Relaxed structures from a DFT study of HCl adsorbed on bare θ-TaN(0001), ending in Ta

They can include metastable forms and reference structures, such as a clean host or a free molecule. Learned potentials proposed many of the starting structures, and made any amorphous part.

A slab (ClHN36Ta48), relaxed in r2SCAN+rVV10 with the first 36 atoms held:
86
Lattice="10.1499 0 0 -5.0749 8.79 0 0 0 26" pbc="T T F"
Ta 0 0 5
Ta 5.075 0 5
Ta 2.537 1.465 5
Ta 7.612 1.465 5
Ta 0 2.93 5
Ta 5.075 2.93 5
Ta -2.537 4.395 5
Ta 2.537 4.395 5
Ta 0 5.86 5
Ta 5.075 5.86 5
Ta -2.537 7.325 5
Ta 2.537 7.325 5
N 3.383 0 6.44
N 8.458 0 6.44
N 0.846 1.465 6.44
N 5.921 1.465 6.44
N -1.692 2.93 6.44
N 3.383 2.93 6.44
N 0.846 4.395 6.44
N 5.921 4.395 6.44
N -1.692 5.86 6.44
N 3.383 5.86 6.44
N -4.229 7.325 6.44
N 0.846 7.325 6.44
Ta 0 0 7.88
Ta 5.075 0 7.88
Ta 2.537 1.465 7.88
Ta 7.612 1.465 7.88
Ta 0 2.93 7.88
Ta 5.075 2.93 7.88
Ta -2.537 4.395 7.88
Ta 2.537 4.395 7.88
Ta 0 5.86 7.88
Ta 5.075 5.86 7.88
Ta -2.537 7.325 7.88
Ta 2.537 7.325 7.88
N 0.844 1.466 9.325
N 5.92 1.463 9.323
N -1.692 2.931 9.324
N 3.382 2.929 9.323
N 0.844 4.396 9.324
N 5.922 4.395 9.324
N -1.692 5.86 9.33
N 3.384 5.859 9.323
N -4.228 7.324 9.324
N 0.844 7.323 9.324
N -1.693 8.788 9.324
N 3.383 8.789 9.324
Ta 0 0.002 10.768
Ta 2.535 1.466 10.767
Ta 7.612 1.464 10.765
Ta -0.002 2.934 10.769
Ta 5.076 2.928 10.765
Ta -2.537 4.398 10.776
Ta 2.539 4.395 10.765
Ta -0.002 5.861 10.775
Ta 5.079 5.859 10.768
Ta -2.538 7.326 10.775
Ta 2.539 7.323 10.765
Ta -0.001 8.787 10.767
N 3.386 0.005 12.181
N 0.842 1.469 12.189
N 5.921 1.459 12.177
N 3.387 2.931 12.179
N 8.452 2.927 12.181
N 0.85 4.398 12.181
N 5.916 4.389 12.182
N -1.695 5.863 12.222
N 3.387 5.857 12.177
N 0.852 7.326 12.181
N 5.915 7.325 12.182
N 3.379 8.786 12.18
Ta 5.089 0.026 13.64
Ta 2.568 1.461 13.638
Ta 7.609 1.468 13.641
Ta -0.002 2.932 13.632
Ta 5.071 2.929 13.645
Ta 2.537 4.396 13.643
Ta 5.042 5.861 13.641
Ta 2.537 7.327 13.645
Ta 5.06 8.764 13.639
Ta 7.584 4.34 13.655
Ta 0.062 5.856 13.655
Ta -2.567 7.376 13.653
H 0.844 1.461 14.727
Cl -1.712 5.868 15.466

A slab (ClHN36Ta48), relaxed in r2SCAN+rVV10 with the first 36 atoms held:
86
Lattice="10.1499 0 0 -5.0749 8.79 0 0 0 26" pbc="T T F"
Ta 0 0 5
Ta 5.075 0 5
Ta 2.537 1.465 5
Ta 7.612 1.465 5
Ta 0 2.93 5
Ta 5.075 2.93 5
Ta -2.537 4.395 5
Ta 2.537 4.395 5
Ta 0 5.86 5
Ta 5.075 5.86 5
Ta -2.537 7.325 5
Ta 2.537 7.325 5
N 3.383 0 6.44
N 8.458 0 6.44
N 0.846 1.465 6.44
N 5.921 1.465 6.44
N -1.692 2.93 6.44
N 3.383 2.93 6.44
N 0.846 4.395 6.44
N 5.921 4.395 6.44
N -1.692 5.86 6.44
N 3.383 5.86 6.44
N -4.229 7.325 6.44
N 0.846 7.325 6.44
Ta 0 0 7.88
Ta 5.075 0 7.88
Ta 2.537 1.465 7.88
Ta 7.612 1.465 7.88
Ta 0 2.93 7.88
Ta 5.075 2.93 7.88
Ta -2.537 4.395 7.88
Ta 2.537 4.395 7.88
Ta 0 5.86 7.88
Ta 5.075 5.86 7.88
Ta -2.537 7.325 7.88
Ta 2.537 7.325 7.88
N 8.46 -0.001 9.324
N 0.844 1.462 9.324
N 5.921 1.464 9.322
N 3.382 2.928 9.322
N 8.457 2.93 9.323
N 0.845 4.393 9.322
N 5.919 4.397 9.323
N -1.693 5.862 9.323
N 3.385 5.859 9.323
N -4.23 7.325 9.329
N 0.847 7.324 9.322
N -1.693 8.787 9.323
Ta 2.535 1.46 10.767
Ta 7.612 1.467 10.768
Ta -0.003 2.931 10.768
Ta 5.073 2.929 10.765
Ta -2.54 4.399 10.767
Ta 2.537 4.392 10.765
Ta 0.001 5.86 10.765
Ta 5.074 5.862 10.777
Ta -2.539 7.326 10.776
Ta 2.542 7.325 10.767
Ta -5.075 8.788 10.777
Ta 0.002 8.788 10.765
N 3.393 0 12.18
N 8.45 0.004 12.182
N 0.845 1.472 12.182
N 5.92 1.464 12.182
N 3.382 2.923 12.175
N 8.452 2.935 12.182
N 0.845 4.395 12.182
N 5.916 4.391 12.179
N -1.687 5.861 12.179
N 3.376 5.85 12.18
N 0.851 7.32 12.175
N 5.921 7.323 12.222
Ta -0.029 0.049 13.65
Ta 5.081 0 13.639
Ta 2.571 1.491 13.636
Ta 7.611 1.46 13.647
Ta 0.003 2.925 13.645
Ta 5.089 2.928 13.64
Ta 2.529 4.388 13.641
Ta 7.613 4.39 13.636
Ta -0.009 5.846 13.641
Ta 2.496 7.309 13.637
Ta 5.04 5.813 13.658
Ta -2.48 7.329 13.658
H -0.855 1.481 14.736
Cl 5.919 7.301 15.471

A slab (ClHN36Ta48), relaxed in r2SCAN+rVV10 with the first 36 atoms held:
86
Lattice="10.1499 0 0 -5.0749 8.79 0 0 0 26" pbc="T T F"
Ta 0 0 5
Ta 5.075 0 5
Ta 2.537 1.465 5
Ta 7.612 1.465 5
Ta 0 2.93 5
Ta 5.075 2.93 5
Ta -2.537 4.395 5
Ta 2.537 4.395 5
Ta 0 5.86 5
Ta 5.075 5.86 5
Ta -2.537 7.325 5
Ta 2.537 7.325 5
N 3.383 0 6.44
N 8.458 0 6.44
N 0.846 1.465 6.44
N 5.921 1.465 6.44
N -1.692 2.93 6.44
N 3.383 2.93 6.44
N 0.846 4.395 6.44
N 5.921 4.395 6.44
N -1.692 5.86 6.44
N 3.383 5.86 6.44
N -4.229 7.325 6.44
N 0.846 7.325 6.44
Ta 0 0 7.88
Ta 5.075 0 7.88
Ta 2.537 1.465 7.88
Ta 7.612 1.465 7.88
Ta 0 2.93 7.88
Ta 5.075 2.93 7.88
Ta -2.537 4.395 7.88
Ta 2.537 4.395 7.88
Ta 0 5.86 7.88
Ta 5.075 5.86 7.88
Ta -2.537 7.325 7.88
Ta 2.537 7.325 7.88
N 8.458 -0.001 9.322
N 0.845 1.464 9.322
N 5.92 1.464 9.322
N 3.383 2.929 9.322
N 8.456 2.931 9.324
N 0.845 4.394 9.322
N 5.923 4.394 9.324
N -1.693 5.857 9.325
N 3.383 5.859 9.322
N -4.229 7.324 9.322
N 0.845 7.324 9.322
N -1.692 8.789 9.322
Ta 0 0.001 10.768
Ta 5.075 -0.001 10.767
Ta 2.537 1.465 10.767
Ta 7.611 1.466 10.769
Ta -0.002 2.932 10.77
Ta 5.076 2.93 10.769
Ta -2.538 4.395 10.778
Ta 2.538 4.395 10.768
Ta -0.001 5.858 10.77
Ta 5.078 5.86 10.77
Ta -2.538 7.323 10.77
Ta 2.538 7.325 10.767
N 0.843 1.467 12.175
N 5.919 1.461 12.176
N 3.383 2.928 12.173
N 8.454 2.934 12.188
N 0.848 4.394 12.178
N 5.926 4.393 12.188
N -1.694 5.856 12.192
N 3.387 5.858 12.175
N 0.845 7.322 12.174
N 5.919 7.326 12.178
N -1.694 8.788 12.175
N 3.382 8.788 12.174
Ta 10.146 0.001 13.645
Ta 7.614 1.447 13.638
Ta 2.534 1.463 13.643
Ta 0.007 2.911 13.641
Ta 5.059 2.922 13.638
Ta 2.541 4.392 13.645
Ta 0.012 5.875 13.638
Ta 5.056 5.856 13.641
Ta -2.531 7.343 13.638
Ta 2.537 7.32 13.643
Ta -0.002 8.786 13.644
Ta 7.609 4.388 13.713
Cl -2.426 4.584 16.349
H 7.115 3.532 16.809

A slab (ClHN36Ta48), relaxed in r2SCAN+rVV10 with the first 36 atoms held:
86
Lattice="10.1499 0 0 -5.0749 8.79 0 0 0 26" pbc="T T F"
Ta 0 0 5
Ta 5.075 0 5
Ta 2.537 1.465 5
Ta 7.612 1.465 5
Ta 0 2.93 5
Ta 5.075 2.93 5
Ta -2.537 4.395 5
Ta 2.537 4.395 5
Ta 0 5.86 5
Ta 5.075 5.86 5
Ta -2.537 7.325 5
Ta 2.537 7.325 5
N 3.383 0 6.44
N 8.458 0 6.44
N 0.846 1.465 6.44
N 5.921 1.465 6.44
N -1.692 2.93 6.44
N 3.383 2.93 6.44
N 0.846 4.395 6.44
N 5.921 4.395 6.44
N -1.692 5.86 6.44
N 3.383 5.86 6.44
N -4.229 7.325 6.44
N 0.846 7.325 6.44
Ta 0 0 7.88
Ta 5.075 0 7.88
Ta 2.537 1.465 7.88
Ta 7.612 1.465 7.88
Ta 0 2.93 7.88
Ta 5.075 2.93 7.88
Ta -2.537 4.395 7.88
Ta 2.537 4.395 7.88
Ta 0 5.86 7.88
Ta 5.075 5.86 7.88
Ta -2.537 7.325 7.88
Ta 2.537 7.325 7.88
N 3.383 -0.001 9.323
N 8.456 0.001 9.324
N 0.844 1.466 9.325
N 5.922 1.464 9.324
N 3.384 2.93 9.323
N 8.457 2.929 9.33
N 0.844 4.393 9.324
N 5.922 4.394 9.324
N -1.693 5.857 9.324
N 3.382 5.86 9.323
N -4.23 7.326 9.323
N 0.844 7.323 9.325
Ta -0.002 0.003 10.768
Ta 2.538 1.467 10.765
Ta 7.612 1.465 10.776
Ta -0.003 2.928 10.775
Ta 5.078 2.931 10.768
Ta 2.539 4.395 10.765
Ta 7.613 4.392 10.775
Ta -0.002 5.856 10.769
Ta 5.076 5.862 10.765
Ta -2.538 7.326 10.765
Ta 2.535 7.324 10.767
Ta 0 8.787 10.767
N 3.378 0.003 12.179
N 0.852 1.463 12.182
N 5.914 1.463 12.182
N 3.386 2.93 12.177
N 8.456 2.925 12.221
N 0.851 4.39 12.181
N 5.916 4.4 12.182
N -1.698 5.862 12.181
N 3.389 5.857 12.179
N -4.231 7.328 12.178
N 0.842 7.319 12.187
N 3.385 8.783 12.182
Ta 5.061 0.022 13.638
Ta 2.538 1.458 13.644
Ta 5.044 2.926 13.642
Ta 2.538 4.389 13.642
Ta -0.002 5.856 13.632
Ta 5.07 5.857 13.645
Ta -2.543 7.322 13.641
Ta 2.565 7.324 13.638
Ta 5.088 8.762 13.642
Ta 7.582 1.413 13.654
Ta 0.061 2.933 13.656
Ta -2.565 4.449 13.656
H 0.847 7.325 14.727
Cl 8.44 2.898 15.468

A slab (ClHN36Ta48), relaxed in r2SCAN+rVV10 with the first 36 atoms held:
86
Lattice="10.1499 0 0 -5.0749 8.79 0 0 0 26" pbc="T T F"
Ta 0 0 5
Ta 5.075 0 5
Ta 2.537 1.465 5
Ta 7.612 1.465 5
Ta 0 2.93 5
Ta 5.075 2.93 5
Ta -2.537 4.395 5
Ta 2.537 4.395 5
Ta 0 5.86 5
Ta 5.075 5.86 5
Ta -2.537 7.325 5
Ta 2.537 7.325 5
N 3.383 0 6.44
N 8.458 0 6.44
N 0.846 1.465 6.44
N 5.921 1.465 6.44
N -1.692 2.93 6.44
N 3.383 2.93 6.44
N 0.846 4.395 6.44
N 5.921 4.395 6.44
N -1.692 5.86 6.44
N 3.383 5.86 6.44
N -4.229 7.325 6.44
N 0.846 7.325 6.44
Ta 0 0 7.88
Ta 5.075 0 7.88
Ta 2.537 1.465 7.88
Ta 7.612 1.465 7.88
Ta 0 2.93 7.88
Ta 5.075 2.93 7.88
Ta -2.537 4.395 7.88
Ta 2.537 4.395 7.88
Ta 0 5.86 7.88
Ta 5.075 5.86 7.88
Ta -2.537 7.325 7.88
Ta 2.537 7.325 7.88
N 3.383 0 9.321
N 0.844 1.467 9.323
N 5.919 1.463 9.321
N -1.692 2.93 9.326
N 3.383 2.93 9.32
N 0.844 4.394 9.326
N 5.923 4.394 9.323
N -1.691 5.858 9.326
N 3.383 5.86 9.321
N -4.229 7.325 9.32
N 0.844 7.322 9.325
N 3.382 8.788 9.321
Ta 10.148 0 10.765
Ta 2.537 1.467 10.766
Ta 7.612 1.465 10.766
Ta -0.002 2.928 10.777
Ta 5.076 2.929 10.765
Ta 2.536 4.396 10.766
Ta 7.612 4.393 10.777
Ta -0.001 5.859 10.777
Ta 5.077 5.861 10.766
Ta -2.535 7.324 10.766
Ta 2.537 7.322 10.768
Ta -0.002 8.789 10.768
N 3.377 0.008 12.176
N 0.843 1.466 12.186
N 5.916 1.462 12.174
N 3.386 2.932 12.174
N 8.455 2.924 12.189
N 0.847 4.386 12.187
N 5.923 4.393 12.186
N -1.7 5.856 12.187
N 3.393 5.859 12.176
N -4.229 7.328 12.174
N 0.841 7.317 12.195
N 3.383 8.785 12.174
Ta 5.054 0.01 13.64
Ta 10.131 0.012 13.639
Ta 7.592 1.43 13.635
Ta 2.536 1.478 13.641
Ta 5.094 2.92 13.639
Ta 2.583 4.378 13.637
Ta 5.087 5.865 13.641
Ta 2.557 7.312 13.64
Ta -2.575 7.357 13.637
Ta 0 2.942 13.677
Ta -2.527 4.401 13.677
Ta -0.016 5.832 13.659
H 0.846 7.326 14.745
Cl -0.849 4.391 15.605

A slab (ClHN36Ta48), relaxed in r2SCAN+rVV10 with the first 36 atoms held:
86
Lattice="10.1499 0 0 -5.0749 8.79 0 0 0 26" pbc="T T F"
Ta 0 0 5
Ta 5.075 0 5
Ta 2.537 1.465 5
Ta 7.612 1.465 5
Ta 0 2.93 5
Ta 5.075 2.93 5
Ta -2.537 4.395 5
Ta 2.537 4.395 5
Ta 0 5.86 5
Ta 5.075 5.86 5
Ta -2.537 7.325 5
Ta 2.537 7.325 5
N 3.383 0 6.44
N 8.458 0 6.44
N 0.846 1.465 6.44
N 5.921 1.465 6.44
N -1.692 2.93 6.44
N 3.383 2.93 6.44
N 0.846 4.395 6.44
N 5.921 4.395 6.44
N -1.692 5.86 6.44
N 3.383 5.86 6.44
N -4.229 7.325 6.44
N 0.846 7.325 6.44
Ta 0 0 7.88
Ta 5.075 0 7.88
Ta 2.537 1.465 7.88
Ta 7.612 1.465 7.88
Ta 0 2.93 7.88
Ta 5.075 2.93 7.88
Ta -2.537 4.395 7.88
Ta 2.537 4.395 7.88
Ta 0 5.86 7.88
Ta 5.075 5.86 7.88
Ta -2.537 7.325 7.88
Ta 2.537 7.325 7.88
N 0.844 1.465 9.323
N 5.92 1.463 9.322
N 3.382 2.928 9.322
N 8.456 2.932 9.323
N 0.844 4.396 9.323
N 5.922 4.394 9.323
N -1.692 5.86 9.329
N 3.384 5.859 9.322
N -4.227 7.324 9.324
N 0.845 7.322 9.323
N -1.694 8.787 9.324
N 3.384 8.789 9.322
Ta 0 0.002 10.768
Ta 2.535 1.466 10.768
Ta 7.611 1.464 10.765
Ta -0.003 2.934 10.767
Ta 5.075 2.927 10.765
Ta -2.538 4.396 10.777
Ta 2.538 4.395 10.765
Ta -0.001 5.861 10.776
Ta 5.08 5.86 10.767
Ta -2.537 7.323 10.777
Ta 2.54 7.323 10.765
Ta -0.003 8.785 10.767
N 3.382 0.006 12.182
N 0.84 1.47 12.182
N 5.92 1.458 12.175
N 3.383 2.93 12.182
N 8.454 2.925 12.179
N 0.851 4.395 12.179
N 5.914 4.385 12.18
N -1.692 5.859 12.223
N 3.388 5.855 12.175
N 0.856 7.324 12.179
N 5.914 7.328 12.182
N 3.382 8.789 12.182
Ta 5.108 0.026 13.636
Ta 2.54 1.459 13.646
Ta 7.627 1.464 13.64
Ta 0.001 2.924 13.635
Ta 5.067 2.923 13.641
Ta 2.528 4.38 13.641
Ta 5.034 5.844 13.637
Ta 2.543 7.325 13.639
Ta -2.565 7.372 13.649
Ta 5.074 8.785 13.648
Ta 7.578 4.348 13.658
Ta 0.058 5.864 13.658
H 1.682 0.016 14.735
Cl -1.695 5.837 15.472

A slab (ClHN36Ta48), relaxed in rev-vdW-DF2 with the first 36 atoms held:
86
Lattice="10.1844 0 0 -5.0922 8.8199 0 0 0 26.0884" pbc="T T F"
Ta 0 0 5.017
Ta 5.092 0 5.017
Ta 2.546 1.47 5.017
Ta 7.638 1.47 5.017
Ta 0 2.94 5.017
Ta 5.092 2.94 5.017
Ta -2.546 4.41 5.017
Ta 2.546 4.41 5.017
Ta 0 5.88 5.017
Ta 5.092 5.88 5.017
Ta -2.546 7.35 5.017
Ta 2.546 7.35 5.017
N 3.394 0 6.462
N 8.487 0 6.462
N 0.849 1.47 6.462
N 5.941 1.47 6.462
N -1.698 2.94 6.462
N 3.395 2.94 6.462
N 0.849 4.41 6.462
N 5.941 4.41 6.462
N -1.698 5.88 6.462
N 3.394 5.88 6.462
N -4.243 7.35 6.462
N 0.849 7.35 6.462
Ta 0 0 7.907
Ta 5.092 0 7.907
Ta 2.546 1.47 7.907
Ta 7.638 1.47 7.907
Ta 0 2.94 7.907
Ta 5.092 2.94 7.907
Ta -2.546 4.41 7.907
Ta 2.546 4.41 7.907
Ta 0 5.88 7.907
Ta 5.092 5.88 7.907
Ta -2.546 7.35 7.907
Ta 2.546 7.35 7.907
N 3.395 -0.001 9.354
N 8.487 -0.001 9.354
N 0.848 1.47 9.354
N 5.941 1.47 9.354
N -1.699 2.941 9.356
N 3.394 2.94 9.354
N 0.848 4.409 9.354
N 5.943 4.409 9.356
N -1.698 5.878 9.356
N 3.395 5.879 9.354
N -4.244 7.349 9.354
N 0.848 7.349 9.354
Ta 0 0 10.804
Ta 5.092 0 10.804
Ta 2.546 1.47 10.803
Ta 7.638 1.471 10.806
Ta -0.002 2.942 10.806
Ta 5.093 2.94 10.806
Ta -2.546 4.41 10.812
Ta 2.547 4.41 10.804
Ta -0.001 5.879 10.806
Ta 5.095 5.88 10.806
Ta -2.547 7.349 10.806
Ta 2.546 7.35 10.803
N 0.846 1.471 12.218
N 5.939 1.468 12.219
N 3.394 2.939 12.217
N 8.482 2.946 12.229
N 0.849 4.409 12.22
N 5.948 4.408 12.229
N -1.7 5.875 12.233
N 3.397 5.878 12.218
N 0.848 7.348 12.218
N 5.939 7.35 12.22
N -1.699 8.818 12.218
N 3.394 8.818 12.217
Ta 10.181 0 13.687
Ta 2.543 1.469 13.687
Ta 7.639 1.456 13.682
Ta 0.006 2.925 13.683
Ta 5.08 2.934 13.682
Ta 2.548 4.407 13.687
Ta 7.634 4.403 13.746
Ta 0.01 5.892 13.68
Ta 5.076 5.878 13.683
Ta 2.546 7.347 13.687
Ta -2.542 7.365 13.68
Ta -0.001 8.818 13.687
Cl -2.411 4.636 16.386
H 7.172 3.585 16.901

A slab (ClHN36Ta48), relaxed in vdW-DF2 with the first 36 atoms held:
86
Lattice="10.427 0 0 -5.2135 9.03 0 0 0 26.7098" pbc="T T F"
Ta 0 0 5.136
Ta 5.214 0 5.136
Ta 2.606 1.505 5.136
Ta 7.82 1.505 5.136
Ta 0 3.01 5.136
Ta 5.214 3.01 5.136
Ta -2.606 4.515 5.136
Ta 2.606 4.515 5.136
Ta 0 6.02 5.136
Ta 5.213 6.02 5.136
Ta -2.606 7.525 5.136
Ta 2.606 7.525 5.136
N 3.475 0 6.616
N 8.689 0 6.616
N 0.869 1.505 6.616
N 6.083 1.505 6.616
N -1.738 3.01 6.616
N 3.475 3.01 6.616
N 0.869 4.515 6.616
N 6.083 4.515 6.616
N -1.738 6.02 6.616
N 3.475 6.02 6.616
N -4.345 7.525 6.616
N 0.869 7.525 6.616
Ta 0 0 8.095
Ta 5.214 0 8.095
Ta 2.606 1.505 8.095
Ta 7.82 1.505 8.095
Ta 0 3.01 8.095
Ta 5.214 3.01 8.095
Ta -2.606 4.515 8.095
Ta 2.606 4.515 8.095
Ta 0 6.02 8.095
Ta 5.213 6.02 8.095
Ta -2.606 7.525 8.095
Ta 2.606 7.525 8.095
N 3.475 -0.001 9.576
N 8.689 -0.001 9.576
N 0.868 1.504 9.576
N 6.082 1.504 9.576
N -1.739 3.011 9.578
N 3.475 3.01 9.576
N 0.868 4.514 9.576
N 6.084 4.514 9.578
N -1.739 6.018 9.578
N 3.475 6.019 9.576
N -4.345 7.524 9.576
N 0.868 7.524 9.576
Ta 0 0.001 11.062
Ta 5.213 0 11.062
Ta 2.607 1.505 11.062
Ta 7.819 1.506 11.064
Ta -0.001 3.012 11.064
Ta 5.215 3.01 11.064
Ta -2.607 4.515 11.072
Ta 2.607 4.515 11.062
Ta -0.001 6.019 11.064
Ta 5.216 6.02 11.064
Ta -2.607 7.524 11.064
Ta 2.607 7.525 11.062
N 0.866 1.505 12.5
N 6.08 1.502 12.501
N 3.475 3.008 12.499
N 8.684 3.014 12.512
N 0.87 4.513 12.501
N 6.089 4.513 12.512
N -1.741 6.014 12.514
N 3.477 6.018 12.5
N 0.867 7.522 12.5
N 6.081 7.525 12.501
N -1.74 9.027 12.5
N 3.474 9.028 12.499
Ta 2.604 1.502 14.021
Ta 7.822 1.49 14.014
Ta 0.006 2.993 14.016
Ta 5.2 3.005 14.014
Ta 2.607 4.512 14.021
Ta 0.008 6.03 14.014
Ta 5.196 6.017 14.016
Ta -2.603 7.537 14.014
Ta 2.605 7.521 14.021
Ta -0.001 9.028 14.021
Ta 5.211 9.028 14.021
Ta 7.816 4.508 14.078
Cl -2.513 4.671 16.995
H 7.301 3.608 17.43

A slab (ClHN36Ta48), relaxed in RPBE with the first 36 atoms held:
86
Lattice="10.2676 0 0 -5.1338 8.892 0 0 0 26.3016" pbc="T T F"
Ta 0 0 5.058
Ta 5.134 0 5.058
Ta 2.566 1.482 5.058
Ta 7.7 1.482 5.058
Ta 0 2.964 5.058
Ta 5.134 2.964 5.058
Ta -2.566 4.446 5.058
Ta 2.566 4.446 5.058
Ta 0 5.928 5.058
Ta 5.134 5.928 5.058
Ta -2.566 7.41 5.058
Ta 2.566 7.41 5.058
N 3.422 0 6.515
N 8.556 0 6.515
N 0.856 1.482 6.515
N 5.99 1.482 6.515
N -1.712 2.964 6.515
N 3.422 2.964 6.515
N 0.856 4.446 6.515
N 5.99 4.446 6.515
N -1.712 5.928 6.515
N 3.422 5.928 6.515
N -4.278 7.41 6.515
N 0.856 7.41 6.515
Ta 0 0 7.971
Ta 5.134 0 7.971
Ta 2.566 1.482 7.971
Ta 7.7 1.482 7.971
Ta 0 2.964 7.971
Ta 5.134 2.964 7.971
Ta -2.566 4.446 7.971
Ta 2.566 4.446 7.971
Ta 0 5.928 7.971
Ta 5.134 5.928 7.971
Ta -2.566 7.41 7.971
Ta 2.566 7.41 7.971
N 8.556 -0.001 9.43
N 0.855 1.481 9.43
N 5.989 1.481 9.43
N -1.713 2.965 9.433
N 3.422 2.963 9.43
N 0.855 4.445 9.43
N 5.991 4.445 9.432
N -1.713 5.925 9.433
N 3.422 5.927 9.43
N -4.278 7.409 9.43
N 0.855 7.409 9.43
N -1.712 8.891 9.43
Ta 0 0 10.892
Ta 5.134 -0.001 10.892
Ta 2.567 1.482 10.892
Ta 7.7 1.483 10.894
Ta -0.001 2.966 10.894
Ta 5.135 2.964 10.894
Ta -2.567 4.446 10.903
Ta 2.567 4.446 10.892
Ta -0.001 5.927 10.894
Ta 5.136 5.928 10.894
Ta -2.567 7.409 10.894
Ta 2.567 7.41 10.892
N 0.853 1.482 12.315
N 5.988 1.479 12.316
N 3.422 2.962 12.314
N 8.552 2.968 12.328
N 0.857 4.445 12.317
N 5.995 4.444 12.328
N -1.714 5.923 12.33
N 3.424 5.926 12.315
N 0.854 7.407 12.315
N 5.988 7.41 12.317
N -1.713 8.89 12.315
N 3.421 8.89 12.314
Ta 10.265 0 13.797
Ta 2.565 1.48 13.797
Ta 7.702 1.468 13.791
Ta 0.006 2.949 13.794
Ta 5.121 2.958 13.791
Ta 2.568 4.443 13.797
Ta 0.008 5.938 13.792
Ta 5.118 5.926 13.794
Ta -2.563 7.422 13.791
Ta 2.566 7.407 13.797
Ta -0.001 8.89 13.797
Ta 7.697 4.44 13.858
Cl -2.482 4.587 16.727
H 7.168 3.515 17.127

A slab (ClHN36Ta48), relaxed in rev-vdW-DF2 with the first 36 atoms held:
86
Lattice="10.1844 0 0 -5.0922 8.8199 0 0 0 26.0884" pbc="T T F"
Ta 0 0 5.017
Ta 5.092 0 5.017
Ta 2.546 1.47 5.017
Ta 7.638 1.47 5.017
Ta 0 2.94 5.017
Ta 5.092 2.94 5.017
Ta -2.546 4.41 5.017
Ta 2.546 4.41 5.017
Ta 0 5.88 5.017
Ta 5.092 5.88 5.017
Ta -2.546 7.35 5.017
Ta 2.546 7.35 5.017
N 3.394 0 6.462
N 8.487 0 6.462
N 0.849 1.47 6.462
N 5.941 1.47 6.462
N -1.698 2.94 6.462
N 3.395 2.94 6.462
N 0.849 4.41 6.462
N 5.941 4.41 6.462
N -1.698 5.88 6.462
N 3.394 5.88 6.462
N -4.243 7.35 6.462
N 0.849 7.35 6.462
Ta 0 0 7.907
Ta 5.092 0 7.907
Ta 2.546 1.47 7.907
Ta 7.638 1.47 7.907
Ta 0 2.94 7.907
Ta 5.092 2.94 7.907
Ta -2.546 4.41 7.907
Ta 2.546 4.41 7.907
Ta 0 5.88 7.907
Ta 5.092 5.88 7.907
Ta -2.546 7.35 7.907
Ta 2.546 7.35 7.907
N 8.488 -0.001 9.354
N 0.847 1.471 9.356
N 5.94 1.468 9.354
N -1.699 2.942 9.355
N 3.394 2.938 9.354
N 0.847 4.412 9.355
N 5.943 4.409 9.355
N -1.698 5.88 9.36
N 3.396 5.879 9.354
N -4.241 7.35 9.356
N 0.848 7.348 9.355
N -1.699 8.818 9.356
Ta 0 0.002 10.805
Ta 2.543 1.471 10.804
Ta 7.636 1.47 10.802
Ta -0.003 2.944 10.804
Ta 5.092 2.937 10.802
Ta -2.547 4.412 10.812
Ta 2.547 4.41 10.802
Ta -0.001 5.881 10.811
Ta 5.097 5.88 10.804
Ta -2.546 7.348 10.812
Ta 2.549 7.348 10.801
Ta -0.003 8.816 10.803
N 3.395 0.006 12.225
N 8.487 -0.001 12.225
N 0.843 1.475 12.224
N 5.94 1.464 12.217
N 3.394 2.939 12.225
N 8.483 2.937 12.222
N 0.853 4.411 12.221
N 5.934 4.401 12.223
N 3.399 5.875 12.218
N 0.858 7.35 12.222
N 5.934 7.352 12.225
N -1.698 5.88 12.261
Ta 5.125 0.027 13.678
Ta 2.55 1.465 13.689
Ta 7.654 1.471 13.683
Ta 0.002 2.932 13.678
Ta 5.085 2.935 13.684
Ta 2.535 4.395 13.684
Ta 7.605 4.365 13.7
Ta 0.056 5.885 13.7
Ta 5.05 5.866 13.68
Ta -2.573 7.396 13.692
Ta 2.551 7.351 13.683
Ta 5.09 8.813 13.69
H 1.689 0.015 14.788
Cl -1.701 5.859 15.525
